Relaxed surfaces of BaSiO3 (P21/c)

Miller indices refer to the conventional cell with roughly a = 7.8 Å, b = 6.2 Å, c = 14.2 Å, beta = 118.5°. A slab's termination, or an adsorbate's site, needn't be the most stable one. Unless it was free, the lattice is the bulk crystal's, which may come from another functional.

A (100) slab (16 Ba, 48 O and 16 Si atoms), relaxed in r2SCAN+rVV10:
80
Lattice="6.2701 0 0 0 14.1824 0 0 0 29.141" pbc="T T F"
O 5.516 5.314 8.099
O 3.89 12.405 8.099
O 2.004 4.953 8.326
O 1.131 12.044 8.326
Si 0.568 5.265 8.942
Si 2.567 12.356 8.942
Ba 2.658 2.576 9.202
Ba 0.477 9.667 9.202
Ba 3.749 6.47 9.439
Ba 5.656 13.561 9.439
O 0.628 6.741 9.807
O 2.507 13.832 9.807
O 0.471 4.093 10.17
O 2.664 11.184 10.17
O 5.315 1.871 10.579
O 4.029 4.175 10.583
O 4.09 8.963 10.579
O 5.376 11.266 10.583
Si 5.42 3.44 10.895
Si 3.986 10.531 10.895
Si 0.919 7.028 11.435
Si 2.216 14.119 11.435
O 2.193 1.531 11.583
O 0.942 8.623 11.583
O 2.277 6.295 11.849
O 0.858 13.386 11.849
O 5.896 6.363 12.258
O 3.51 13.454 12.258
O 5.704 3.708 12.537
O 3.701 10.799 12.537
Ba 2.508 3.793 12.863
Ba 0.627 10.884 12.863
Ba 5.621 0.937 13.095
Ba 3.784 8.029 13.095
Si 5.717 5.171 13.41
Si 3.688 12.262 13.41
O 4.296 5.41 14.115
O 5.11 12.501 14.115
O 0.683 5.022 14.41
O 2.452 12.114 14.41
O 3.818 2.069 14.731
O 5.587 9.16 14.731
O 1.161 1.681 15.026
O 1.975 8.772 15.026
Si 2.582 1.92 15.731
Si 0.553 9.012 15.731
Ba 2.486 6.154 16.046
Ba 0.649 13.245 16.046
Ba 5.644 3.298 16.278
Ba 3.762 10.389 16.278
O 2.569 3.383 16.604
O 0.566 10.474 16.604
O 2.761 0.728 16.883
O 0.374 7.819 16.883
O 5.412 0.797 17.292
O 3.993 7.888 17.292
O 5.328 5.56 17.558
O 4.077 12.651 17.558
Si 4.054 0.063 17.706
Si 5.351 7.155 17.706
Si 2.284 3.651 18.246
Si 0.851 10.742 18.246
O 0.894 2.916 18.558
O 2.18 5.22 18.562
O 2.241 10.007 18.558
O 0.955 12.311 18.562
O 3.606 2.998 18.971
O 5.799 10.089 18.971
O 3.763 0.35 19.334
O 5.642 7.441 19.334
Ba 0.614 0.621 19.702
Ba 2.521 7.712 19.702
Ba 5.794 4.516 19.939
Ba 3.612 11.607 19.939
Si 3.703 1.826 20.199
Si 5.702 8.917 20.199
O 5.139 2.139 20.815
O 4.266 9.23 20.815
O 2.381 1.777 21.042
O 0.754 8.868 21.042

A (001) slab (8 Ba, 24 O and 8 Si atoms), relaxed in r2SCAN+rVV10 with the first 18 atoms held:
40
Lattice="6.2701 0 0 0 7.7852 0 0 0 29.0192" pbc="T T F"
O 5.413 2.795 11.946
Si 3.684 5.853 12.525
O 5.104 6.581 12.68
Si 4.062 2.765 12.792
Ba 0.612 0.803 12.943
O 2.443 6.626 13.174
O 3.699 4.34 13.283
Ba 0.602 4.658 13.476
O 4.189 1.9 14.129
O 1.054 2.497 14.89
Ba 3.737 7.523 15.543
O 0.564 0.056 15.737
O 5.578 5.556 15.845
Ba 3.747 3.593 16.076
Si 0.927 1.631 16.227
O 1.969 5.6 16.339
Si 0.549 6.328 16.494
O 2.277 1.601 17.073
O 3.826 5.359 8.481
Ba 5.657 3.143 9.386
O 2.73 3.275 9.519
Si 2.708 4.931 9.535
O 1.144 5.29 9.557
Ba 5.481 6.949 9.641
O 3.927 1.067 9.85
O 1.137 1.21 10.164
Si 2.61 1.839 10.302
O 3.441 5.434 10.968
O 2.738 2.281 11.932
O 5.873 2.116 17.087
O 0.306 6.747 18.051
Si 5.745 2.557 18.717
O 4.272 3.187 18.855
O 0.792 3.329 19.17
Ba 2.346 5.232 19.378
O 5.865 1.121 19.501
O 4.279 6.891 19.462
Si 5.843 7.251 19.484
Ba 2.522 1.254 19.633
O 0.691 6.823 20.539

A (10-2) slab (16 Ba, 48 O and 16 Si atoms), relaxed in r2SCAN+rVV10:
80
Lattice="6.2701 0 0 0 15.2486 0 0 0 28.5701" pbc="T T F"
O 3.928 7.113 8.005
O 5.477 14.737 8.005
Ba 3.692 4.689 8.307
Ba 5.713 12.313 8.307
Si 5.472 0.321 9.369
Si 3.933 7.945 9.369
O 0.425 1.453 9.455
O 2.71 9.077 9.455
O 1.901 3.707 9.772
O 5.538 3.919 9.799
O 1.234 11.331 9.772
O 3.868 11.543 9.799
O 4.109 0.946 9.91
O 5.296 8.571 9.91
Si 0.526 2.956 10.125
Si 2.609 10.581 10.125
Ba 0.584 6.535 10.528
O 3.476 6.701 10.458
Ba 2.551 14.159 10.528
O 5.929 14.325 10.458
Ba 3.731 2.955 11.678
Ba 5.674 10.579 11.678
O 0.452 2.685 11.803
O 2.683 10.31 11.803
Si 3.637 6.453 12.109
Si 5.768 14.077 12.109
O 2.224 0.751 12.29
O 0.911 8.375 12.29
O 2.413 5.49 12.463
O 5.108 5.923 12.487
O 0.722 13.114 12.463
O 4.297 13.547 12.487
O 5.87 0.359 12.768
Si 0.87 1.411 12.831
O 3.535 7.983 12.768
Si 2.265 9.035 12.831
Ba 0.556 4.553 14.037
Ba 2.58 12.178 14.037
O 1.058 2.019 14.296
O 4.193 2.897 14.274
O 2.077 9.643 14.296
O 5.212 10.521 14.274
Ba 3.691 0.363 14.533
Ba 5.715 7.987 14.533
Si 4.005 3.505 15.739
Si 5.4 11.129 15.739
O 2.735 4.557 15.802
O 0.4 12.182 15.802
O 1.162 6.618 16.083
O 3.857 7.051 16.107
O 1.973 14.242 16.083
O 5.548 14.675 16.107
O 5.359 4.165 16.28
O 4.046 11.789 16.28
Si 2.633 6.087 16.461
Si 0.502 13.712 16.461
O 3.587 2.231 16.767
O 5.818 9.855 16.767
Ba 0.596 1.961 16.892
Ba 2.539 9.586 16.892
Ba 5.686 6.005 18.042
Ba 3.719 13.63 18.042
O 2.794 5.839 18.112
O 0.341 13.464 18.112
Si 3.661 1.96 18.445
Si 5.744 9.584 18.445
O 0.974 3.97 18.66
O 2.161 11.594 18.66
O 2.403 0.997 18.771
O 5.036 1.209 18.798
O 0.732 8.621 18.771
O 4.369 8.834 18.798
O 3.56 3.464 19.115
O 5.845 11.088 19.115
Si 2.337 4.596 19.201
Si 0.798 12.22 19.201
Ba 0.557 0.227 20.263
Ba 2.578 7.851 20.263
O 2.342 5.428 20.565
O 0.793 13.052 20.565

A (011) slab (16 Ba, 48 O and 16 Si atoms), relaxed in r2SCAN+rVV10 with the first 26 atoms held:
80
Lattice="7.7852 0 0 1.0076 13.947 0 0 0 26.7023" pbc="T T F"
Si 5.853 2.172 11.549
O 5.6 6.35 11.732
O 4.34 2.842 11.903
Ba 4.134 12.358 11.878
Si 2.765 2.241 12.007
O 3.237 9.661 11.969
Ba 7.989 12.839 12.109
O 1.601 6.867 12.338
O 1.9 3.378 12.721
O 2.795 0.877 12.833
O 6.581 1.672 12.887
Ba 7.523 4.844 12.953
Ba 3.593 5.316 13.202
Ba 5.2 8.631 13.501
Ba 1.27 9.103 13.75
O 2.212 12.275 13.815
O 5.998 13.07 13.87
O 6.893 10.569 13.981
O 7.192 7.08 14.365
Ba 0.803 1.108 14.594
O 5.556 4.286 14.734
Si 6.027 11.706 14.695
Ba 4.658 1.589 14.824
O 4.452 11.105 14.799
O 3.192 7.597 14.97
Si 2.94 11.775 15.153
O 1.161 1.141 8.274
Ba 5.167 11.351 8.311
Ba 1.188 12.32 8.316
O 6.748 13.417 8.314
O 4.929 2.142 8.39
O 7.368 10.208 8.679
Si 4.985 0.702 9.03
O 5.587 6.71 9.048
Ba 0.595 3.681 9.097
O 3.451 0 9.295
Ba 4.534 4.498 9.375
O 3.017 10.605 9.443
Si 1.957 0.689 9.566
O 2.101 8.104 10.029
O 2.369 5.382 10.209
O 7.831 6.331 10.283
Si 7.209 10.032 10.271
O 2.27 2.07 10.442
Si 6.312 7.014 10.42
O 2.166 13.52 10.424
O 5.571 0.827 10.617
Si 2.428 9.619 10.577
Si 1.597 6.704 10.739
O 6.617 3.353 10.78
O 6.589 8.614 10.811
O 6.263 11.25 10.78
O 0.901 10.254 11.006
O 7.892 3.693 15.697
O 2.53 2.697 15.923
O 2.204 5.333 15.891
O 2.176 10.594 15.922
Si 7.196 7.243 15.964
Si 6.365 4.328 16.125
O 3.222 13.12 16.085
O 6.627 0.427 16.278
Si 2.481 6.933 16.283
O 6.522 11.877 16.26
Si 1.584 3.915 16.431
O 0.962 7.616 16.419
O 6.424 8.565 16.494
O 6.692 5.843 16.673
Si 6.835 13.258 17.136
O 5.776 3.342 17.26
Ba 4.259 9.449 17.328
O 4.334 0 17.407
Ba 8.198 10.267 17.606
O 3.206 7.237 17.654
Si 3.807 13.245 17.672
O 1.425 3.739 18.024
O 3.864 11.805 18.312
O 2.044 0.53 18.388
Ba 7.604 1.627 18.386
Ba 3.626 2.596 18.392
O 7.632 12.806 18.429

A (100) slab (24 Ba, 72 O and 24 Si atoms), relaxed in r2SCAN+rVV10 with the first 48 atoms held:
120
Lattice="6.2701 0 0 0 14.1824 0 0 0 35.9797" pbc="T T F"
O 4.301 5.387 14.127
O 5.104 12.478 14.127
O 0.692 4.975 14.402
O 2.443 12.066 14.402
O 3.827 2.117 14.739
O 5.578 9.208 14.739
O 1.166 1.704 15.014
O 1.969 8.795 15.014
Si 2.586 1.916 15.727
Si 0.549 9.007 15.727
Ba 2.523 6.115 16.016
Ba 0.612 13.206 16.016
Ba 5.669 3.323 16.322
Ba 3.737 10.414 16.322
O 2.571 3.304 16.695
O 0.564 10.395 16.695
O 2.762 0.665 16.812
O 0.373 7.757 16.812
O 5.413 0.852 17.289
O 3.993 7.943 17.289
O 5.216 5.597 17.546
O 4.189 12.689 17.546
Si 4.062 0.094 17.667
Si 5.343 7.185 17.667
Si 2.208 3.626 18.312
Si 0.927 10.718 18.312
O 2.081 5.214 18.434
O 1.054 12.305 18.434
O 0.858 2.868 18.691
O 2.277 9.96 18.691
O 3.508 3.055 19.167
O 5.897 10.146 19.167
O 3.699 0.416 19.285
O 5.706 7.507 19.285
Ba 0.602 0.398 19.657
Ba 2.533 7.489 19.657
Ba 5.658 4.696 19.964
Ba 3.747 11.788 19.964
Si 3.684 1.804 20.252
Si 5.721 8.895 20.252
O 5.104 2.016 20.965
O 4.301 9.108 20.965
O 2.443 1.604 21.241
O 0.692 8.695 21.241
O 3.827 5.837 21.577
O 5.578 12.928 21.577
O 1.166 5.424 21.853
O 1.969 12.516 21.853
O 5.519 5.315 8.093
O 3.886 12.407 8.093
O 2.005 4.942 8.323
O 1.13 12.033 8.323
Si 0.57 5.257 8.939
Si 2.566 12.348 8.939
Ba 2.649 2.56 9.195
Ba 0.486 9.651 9.195
Ba 3.748 6.459 9.438
Ba 5.657 13.55 9.438
O 0.633 6.725 9.814
O 2.502 13.816 9.814
O 0.468 4.078 10.161
O 2.667 11.17 10.161
O 5.317 1.856 10.575
O 4.026 4.159 10.567
O 4.089 8.947 10.575
O 5.379 11.25 10.567
Si 5.416 3.426 10.884
Si 3.989 10.517 10.884
Si 0.922 7.013 11.443
Si 2.213 14.105 11.443
O 2.198 1.518 11.585
O 0.937 8.609 11.585
O 2.283 6.289 11.86
O 0.852 13.38 11.86
O 5.902 6.348 12.271
O 3.504 13.439 12.271
O 5.694 3.694 12.525
O 3.711 10.785 12.525
Ba 2.514 3.774 12.852
Ba 0.621 10.865 12.852
Ba 5.615 0.94 13.104
Ba 3.79 8.032 13.104
Si 5.719 5.144 13.412
Si 3.686 12.236 13.412
Si 2.584 5.667 22.567
Si 0.551 12.758 22.567
Ba 0.655 2.78 22.876
Ba 2.48 9.871 22.876
Ba 5.649 7.038 23.127
Ba 3.756 14.129 23.127
O 0.576 0.027 23.454
O 2.559 7.118 23.454
O 2.767 4.464 23.708
O 0.368 11.555 23.708
O 5.418 4.523 24.12
O 3.987 11.614 24.12
O 4.072 2.203 24.395
O 5.333 9.294 24.395
Si 4.057 3.798 24.537
Si 5.348 10.889 24.537
Si 0.854 0.295 25.096
Si 2.281 7.386 25.096
O 0.954 1.865 25.405
O 0.891 6.653 25.413
O 2.182 8.956 25.405
O 2.244 13.744 25.413
O 3.603 6.733 25.819
O 5.802 13.824 25.819
O 3.768 4.087 26.165
O 5.637 11.178 26.165
Ba 0.613 4.353 26.541
Ba 2.522 11.444 26.541
Ba 3.622 1.16 26.784
Ba 5.784 8.252 26.784
Si 3.705 5.555 27.041
Si 5.701 12.646 27.041
O 5.14 5.87 27.657
O 4.265 12.961 27.657
O 2.384 5.496 27.886
O 0.751 12.587 27.886
